Relaxed surfaces of Sr3Ru3O13 (P-1)

Miller indices refer to the conventional cell with roughly a = 5.3 Å, b = 5.4 Å, c = 19.1 Å, alpha = 94.4°, beta = 97.2°, gamma = 90.5°. A slab's termination, or an adsorbate's site, needn't be the most stable one. Unless it was free, the lattice is the bulk crystal's, which may come from another functional.

A (1-11) slab (130 O, 30 Ru and 30 Sr atoms, net moment 15.1 μB), relaxed in r2SCAN with the first 66 atoms held:
190
Lattice="7.5561 0 0 1.0989 19.3807 0 0 0 37.8102" pbc="T T F"
O 1.45 19.045 15.741
O 7.959 10.776 15.833
O 1.375 15.895 15.926
O 0.729 7.675 16.192
O 1.202 2.59 16.331
O 6.165 5.957 16.442
Sr 5.589 11.622 16.449
Ru 1.828 11.597 16.459
O 7.041 13.786 16.458
Ru 2.612 1.613 16.695
Sr 6.406 1.588 16.705
O 5.83 7.253 16.712
O 6.054 18.805 16.695
O 3.237 10.62 16.823
O 3.71 5.535 16.962
O 4.163 16.696 17.227
O 4.036 2.434 17.321
O 4.088 13.546 17.412
Sr 3.587 8.101 17.736
Ru 7.402 8.185 17.657
O 6.186 9.482 17.657
O 2.223 0.3 17.807
Ru 5.591 17.543 17.847
O 1.044 5.202 17.879
Sr 1.81 17.559 17.853
O 1.322 12.232 18.036
O 7.016 16.504 18.035
O 1.281 9.061 18.361
O 6.874 3.268 18.501
O 6.832 0.097 18.826
O 2.238 15.206 18.828
O 7.11 7.127 18.984
Ru 3.663 14.167 19.015
Sr 7.444 14.15 19.009
Sr 4.568 4.228 19.127
O 5.932 12.029 19.056
O 1.968 2.847 19.205
Ru 0.753 4.144 19.206
O 4.119 9.895 19.542
O 5.165 18.163 19.45
O 5.091 15.013 19.635
O 4.444 6.793 19.901
O 4.917 1.709 20.04
O 2.325 5.076 20.151
Sr 1.749 10.741 20.158
Ru 5.543 10.715 20.168
O 3.2 12.905 20.167
Sr 2.566 0.706 20.414
Ru 6.327 0.732 20.403
O 1.99 6.372 20.421
O 2.213 17.923 20.404
O 6.953 9.739 20.532
O 7.426 4.654 20.67
O 7.878 15.815 20.936
O 0.195 1.553 21.03
O 7.804 12.665 21.121
Sr 7.302 7.219 21.445
Ru 3.561 7.303 21.366
O 2.346 8.6 21.366
O 7.037 18.799 21.516
O 4.76 4.32 21.588
Ru 1.75 16.661 21.556
Sr 5.525 16.678 21.562
O 5.038 11.35 21.745
O 3.175 15.622 21.744
O 4.997 8.18 22.07
O 2.999 2.56 7.769
O 0.952 4.015 8.884
Ru 2.514 3.323 9.215
O 5.177 1.212 9.415
O 3.896 4.323 9.719
Sr 6.257 3.387 9.848
O 4.248 18.534 9.782
O 4.113 15.13 10.02
O 2.219 2.041 10.42
Ru 5.674 19.296 10.435
O 7.119 18.226 10.53
O 0.757 7.444 10.627
Sr 1.898 19.283 10.655
O 6.745 5.357 11.076
O 2.175 16.871 11.255
Ru 3.693 15.92 11.465
O 7.025 1.875 11.643
O 1.869 4.832 11.607
O 6.348 13.744 11.601
Sr 7.403 16 11.72
Sr 4.449 5.943 11.833
Ru 0.693 6.175 11.755
O 4.354 11.788 11.97
O 4.184 0.515 12.057
O 5.092 16.776 12.185
O 5.025 3.463 12.433
O 2.346 6.989 12.638
O 4.707 8.447 12.603
Ru 5.776 12.48 12.677
O 3.185 14.694 12.685
O 7.194 11.408 12.837
Sr 1.981 12.52 12.879
O 1.334 0.252 13.026
Sr 2.612 2.532 12.952
O 2.115 8.293 12.973
Ru 6.396 2.595 13.194
O 7.478 6.55 13.325
O 7.968 17.642 13.48
O 0.322 3.433 13.639
O 7.996 14.441 13.702
Ru 3.739 9.118 13.917
O 2.557 10.467 13.893
Sr 7.376 9.029 14.008
Sr 5.591 18.466 14.146
O 6.058 1.166 14.165
O 4.839 6.155 14.215
Ru 1.864 18.396 14.165
O 5.312 13.134 14.264
O 3.274 17.342 14.335
O 5.168 10.041 14.612
O 3.139 4.196 14.712
O 3.114 1.003 15.107
O 6.106 16.086 15.055
O 5.793 3.684 15.313
O 3.413 8.112 15.273
Sr 3.754 15.021 15.26
Ru 7.515 15.033 15.306
Sr 0.885 5.171 15.418
O 2.235 12.937 15.358
Ru 4.586 5.023 15.484
O 2.969 2.395 22.154
O 5.984 14.328 22.543
O 4.119 18.58 22.615
O 3.278 6.207 22.658
Ru 7.384 13.257 22.722
O 1.989 11.235 22.754
Sr 3.641 13.25 22.755
O 5.562 1.904 22.909
Ru 4.407 3.254 22.89
Sr 0.811 3.254 23.072
O 7.777 9.065 23.167
O 1.346 17.307 23.158
O 1.251 14.115 23.349
O 0.614 5.811 23.523
Ru 1.645 9.863 23.822
O 0.884 0.759 23.86
O 6.005 4.069 23.945
O 6.805 12.063 23.907
Sr 5.462 9.836 24.024
O 3.113 8.959 24.096
Sr 7.122 19.248 24.075
O 6.11 16.969 24.22
Ru 3.384 19.099 24.153
O 3.405 3.816 24.286
O 5.75 5.357 24.289
O 4.077 14.943 24.705
O 3.587 0.652 24.939
O 3.878 11.783 24.931
Ru 7.383 6.392 25.013
Sr 3.582 6.538 25.016
O 6.12 7.634 25.021
Sr 1.713 15.687 25.175
O 2.963 17.846 25.295
O 1.115 10.505 25.389
Ru 5.487 15.781 25.419
O 1.256 7.427 25.528
O 6.954 14.76 25.653
O 1.035 2.758 25.814
O 6.156 1.453 26.067
O 1.986 13.483 26.346
Sr 3.901 2.671 26.433
O 7.425 5.352 26.401
Sr 7.163 12.374 26.36
Ru 3.394 12.384 26.533
O 4.025 8.43 26.664
O 6.015 10.171 26.775
O 5.122 16.565 26.881
Ru 7.511 2.133 27.034
O 3.732 5.08 27.023
O 4.811 13.147 27.202
Sr 1.663 8.915 27.388
O 2.732 11.181 27.615
Ru 5.352 8.808 27.814
O 0.522 0.824 27.946
O 6.523 3.285 27.946
O 6.999 8.099 28.057
O 1.935 3.185 28.206
O 4.862 6.957 28.632
O 1.767 4.392 28.69
Ru 3.415 5.723 28.661
Sr 6.987 5.69 28.751
O 2.073 6.866 28.926
O 4.785 9.654 29.155
O 4.194 4.839 29.92

A (01-1) slab (52 O, 12 Ru and 12 Sr atoms, net moment 5.5 μB), relaxed in r2SCAN with the first 40 atoms held:
76
Lattice="5.3233 0 0 2.4423 19.2576 0 0 0 29.7796" pbc="T T F"
O 3.703 7.903 12.001
Ru 5.304 6.672 12.393
O 3.964 9.155 12.48
Sr 5.039 13.402 12.636
O 3.29 1.311 12.771
O 1.329 5.537 12.864
O 0.606 2.436 12.998
O 3.425 11.486 12.992
O 3.746 18.56 12.958
O 1.466 9.418 13.195
Sr 2.379 16.389 13.258
Ru 2.601 0.102 13.865
O 3.993 4.199 13.98
O 4.985 7.176 14.076
O 3.05 14.083 14.267
O 6.332 18.263 14.392
Ru 5.288 3.127 14.5
O 6.253 12.105 14.511
O 5.733 15.164 14.45
Sr 4.957 9.754 14.816
Sr 2.661 6.204 14.964
O 1.884 0.793 15.329
O 1.364 3.853 15.269
Ru 2.329 12.83 15.279
O 3.728 16.952 15.388
O 4.567 1.875 15.513
O 2.633 8.782 15.704
O 3.624 11.759 15.799
Ru 5.016 15.856 15.914
Sr 7.681 18.826 16.522
O 6.151 6.54 16.585
O 4.192 4.471 16.788
O 7.012 13.521 16.781
O 6.314 16.655 16.821
O 6.289 10.42 16.916
O 4.328 14.647 17.009
Sr 2.579 2.555 17.144
O 3.654 6.803 17.3
Ru 2.313 9.285 17.386
O 3.914 8.055 17.778
O 0.568 3.168 7.789
O 4.344 5.385 8.721
Ru 5.372 4.035 9.153
O 5.615 16.104 9.229
O 1.525 4.69 9.935
Sr 2.806 6.938 9.964
O 3.986 18.292 10.156
O 4.614 2.855 10.284
O 2.568 9.795 10.464
Ru 5.02 16.936 10.585
O 6.151 7.57 11.162
Sr 5.217 0.559 11.279
O 6.432 17.639 11.497
O 4.205 5.538 11.563
O 6.463 11.677 11.698
O 4.337 15.719 11.765
Sr 2.652 3.656 11.957
Ru 2.34 10.403 12.06
Ru 5.277 5.555 17.72
Sr 4.965 12.301 17.823
O 3.281 0.238 18.015
O 1.155 4.281 18.082
O 3.413 10.419 18.217
O 3.628 17.576 18.283
Sr 2.401 15.399 18.501
O 1.466 8.388 18.618
Ru 5.04 18.28 19.195
O 5.05 6.163 19.315
O 3.004 13.102 19.496
O 6.074 16.923 19.624
Sr 4.812 9.02 19.815
O 6.092 11.267 19.844
Ru 2.245 11.922 20.627
O 4.444 19.112 20.551
O 3.274 10.572 21.058
O 1.726 12.79 21.991

A (012) slab (78 O, 18 Ru and 18 Sr atoms, net moment 8.2 μB), relaxed in r2SCAN with the first 78 atoms held:
114
Lattice="5.3233 0 0 2.2942 22.5227 0 0 0 33.6174" pbc="T T F"
O 3.895 13.86 12.037
O 6.053 17.357 12.23
O 1.182 0.937 12.521
Sr 5.19 9.413 12.575
O 5.83 11.918 12.585
O 3.555 18.048 12.551
O 1.236 7.286 13.094
O 3.191 10.961 13.218
Ru 5.19 13.468 13.161
O 6.589 14.524 13.194
Sr 4.809 21.345 13.239
Sr 2.547 2.828 13.649
O 3.242 5.357 13.691
Ru 5.156 17.453 13.697
O 4.094 16.035 13.833
Ru 2.525 6.88 14.241
O 3.847 0.777 14.256
O 0.558 4.462 14.325
O 3.822 8.087 14.319
O 4.837 18.996 14.534
O 2.485 21.283 14.554
O 1.205 9.67 14.768
Ru 2.503 10.877 14.847
O 4.469 13.295 14.762
O 6.504 16.98 14.831
O 0.934 1.722 15.254
Ru 5.194 0.304 15.391
O 1.785 12.4 15.396
Sr 2.48 14.929 15.438
Sr 2.513 18.935 15.849
O 3.762 3.233 15.893
Ru 5.161 4.289 15.926
O 1.836 6.796 15.87
O 3.791 10.471 15.993
O 4.52 5.839 16.503
Sr 5.161 8.344 16.512
O 3.766 22.232 16.536
O 3.845 16.82 16.567
O 6.003 20.317 16.76
O 4.298 0.4 16.857
O 1.132 3.897 17.051
Sr 5.14 12.373 17.105
O 5.781 14.878 17.115
O 3.506 21.007 17.081
O 1.187 10.246 17.624
O 3.142 13.92 17.748
Ru 5.14 16.428 17.691
O 6.539 17.484 17.724
Sr 2.465 1.782 17.769
Sr 2.498 5.788 18.179
O 3.192 8.317 18.221
Ru 5.107 20.412 18.227
O 4.044 18.994 18.363
O 3.797 3.736 18.786
Ru 2.475 9.84 18.771
O 3.773 11.047 18.849
O 5.832 7.421 18.855
O 5.465 1.72 19.084
O 4.787 21.956 19.064
O 6.479 12.629 19.298
O 4.419 16.255 19.293
Ru 2.453 13.836 19.377
O 6.455 19.94 19.361
O 0.884 4.682 19.784
Ru 5.145 3.264 19.921
O 1.736 15.359 19.926
Sr 2.431 17.888 19.968
O 3.713 6.192 20.423
O 1.787 9.756 20.4
Sr 2.464 21.894 20.379
Ru 5.112 7.248 20.456
O 3.742 13.43 20.523
O 4.471 8.798 21.033
Sr 5.112 11.303 21.042
O 1.423 2.669 21.066
O 3.796 19.779 21.097
O 4.249 3.359 21.387
O 1.083 6.856 21.581
O 5.771 14.082 7.589
O 3.095 8.143 8.719
Ru 5.184 14.05 9.172
O 4.396 12.51 9.511
O 4.152 15.384 9.59
O 0.489 1.581 9.892
Ru 2.508 7.899 10.289
O 6.612 14.062 10.262
O 1.488 6.471 10.418
O 1.821 9.457 10.931
Sr 2.462 11.974 11
Ru 5.145 1.347 11.434
O 3.927 7.589 11.386
O 3.931 0.105 11.484
Sr 2.603 15.918 11.549
O 4.523 2.954 11.998
Sr 5.138 5.505 12.018
O 3.538 19.303 12.144
O 1.44 1.414 21.474
Sr 5.163 15.211 21.6
O 5.778 17.762 21.62
Sr 2.375 4.799 22.068
O 6.37 20.611 22.133
O 6.375 13.128 22.231
Ru 5.156 19.37 22.184
Sr 2.516 8.743 22.618
O 3.157 11.26 22.687
O 3.49 14.245 23.2
Ru 2.47 12.817 23.328
O 3.689 6.654 23.355
O 4.489 19.136 23.726
O 0.826 5.332 24.027
O 5.905 8.206 24.106
Ru 5.117 6.667 24.446
O 1.883 12.573 24.898
O 4.53 6.635 26.028

A (010) slab (52 O, 12 Ru and 12 Sr atoms, net moment 5.4 μB), relaxed in r2SCAN with the first 35 atoms held:
76
Lattice="5.3233 0 0 2.3929 18.9147 0 0 0 28.8864" pbc="T T F"
O 3.89 1.131 12.17
O 6.151 8.979 12.165
Ru 2.313 11.839 12.165
O 4.567 4.2 12.442
O 1.884 3.111 12.569
O 3.376 13.149 12.725
O 3.654 9.431 12.777
O 4.192 7.05 12.939
O 3.914 10.768 12.886
O 5.684 17.088 13.094
O 3.001 15.999 13.221
O 1.286 0.153 13.494
Ru 5.255 8.36 13.498
O 6.74 11.22 13.499
Sr 2.579 5.311 13.818
O 6.204 14.168 14.009
Sr 5.239 2.269 14.057
O 1.279 7.402 14.268
Ru 4.967 18.162 14.306
Ru 2.28 15.08 14.544
O 3.872 0.269 14.953
O 4.935 9.315 14.972
Sr 4.907 11.997 14.961
O 5.88 4.463 15.265
O 3.575 14.197 15.343
O 3.24 3.319 15.362
O 3.944 6.43 15.714
O 4.279 17.308 15.695
O 6.962 16.164 15.792
O 1.254 1.443 16.105
Sr 2.612 8.63 16.097
O 2.584 11.312 16.085
Ru 5.239 5.547 16.514
Ru 2.552 2.465 16.752
O 6.24 13.225 16.79
O 5.524 16.421 7.837
O 3.979 18.822 8.151
Ru 4.987 17.606 8.932
Sr 5.295 1.628 8.971
O 6.438 18.474 9.589
O 3.194 2.687 9.857
O 0.525 3.845 9.892
O 4.291 6.18 10.231
O 4.261 16.787 10.377
O 1.298 0.919 10.847
O 2.538 10.824 10.781
Sr 2.76 8.021 11.044
Ru 5.331 5.043 11.068
Ru 2.595 2.037 11.369
O 6.425 12.954 11.465
O 1.467 5.94 11.568
Sr 2.359 17.933 11.699
Sr 4.924 14.829 11.957
Sr 2.333 18.414 16.908
O 1.299 6.539 16.993
Sr 4.952 15.306 17.127
O 3.664 1.355 17.54
Ru 2.344 12.323 17.521
O 1.915 3.575 17.944
O 4.587 4.785 17.94
O 6.31 9.205 17.885
O 3.408 13.664 18.026
O 3.791 9.942 18.056
O 4.07 11.275 18.093
O 3.865 7.624 18.439
O 3.024 16.552 18.523
Sr 2.415 5.808 18.99
O 1.599 11.749 18.993
Ru 5.133 8.744 19.055
O 6.12 14.874 19.35
O 6.061 7.442 19.867
Sr 4.864 12.678 19.891
Ru 2.282 15.696 19.925
O 4.945 9.879 20.349
O 3.314 14.519 20.707
O 7.098 16.902 21.013
